Relaxed crystal structures

MnNi3Ge2 (P63/mmc), relaxed in r2SCAN:
{"group": "P6_3/mmc", "cell": {"a": 4.012, "c": 10.657}, "sites": [["Mn", "2b", 0, 0, 0.25], ["Ni", "2a", 0, 0, 0], ["Ni", "4f", "1/3", "2/3", 0.1268], ["Ge", "4f", "1/3", "2/3", 0.6049]]}

MnNi3Ge2 (P21/m), relaxed in r2SCAN:
{"group": "P2_1/m", "cell": {"a": 5.796, "b": 3.684, "c": 7.064, "beta": 88.32}, "sites": [["Mn", "2e", 0.0373, 0.25, 0.1857], ["Ni", "2e", 0.5376, 0.25, 0.3205], ["Ni", "2e", 0.1409, 0.25, 0.5584], ["Ni", "2e", 0.6539, 0.25, 0.9438], ["Ge", "2e", 0.7314, 0.25, 0.6178], ["Ge", "2e", 0.2675, 0.25, 0.8646]]}

Ti5Te8 (C2/m), relaxed in r2SCAN:
{"group": "C2/m", "cell": {"a": 12.787, "b": 7.902, "c": 9.229, "beta": 132.86}, "sites": [["Ti", "2a", 0, 0, 0], ["Ti", "4h", 0, 0.2852, 0.5], ["Ti", "4i", 0.256, 0, 0.0226], ["Te", "4i", 0.032, 0, 0.333], ["Te", "4i", 0.4495, 0, 0.6753], ["Te", "8j", 0.2063, 0.2534, 0.1724]]}
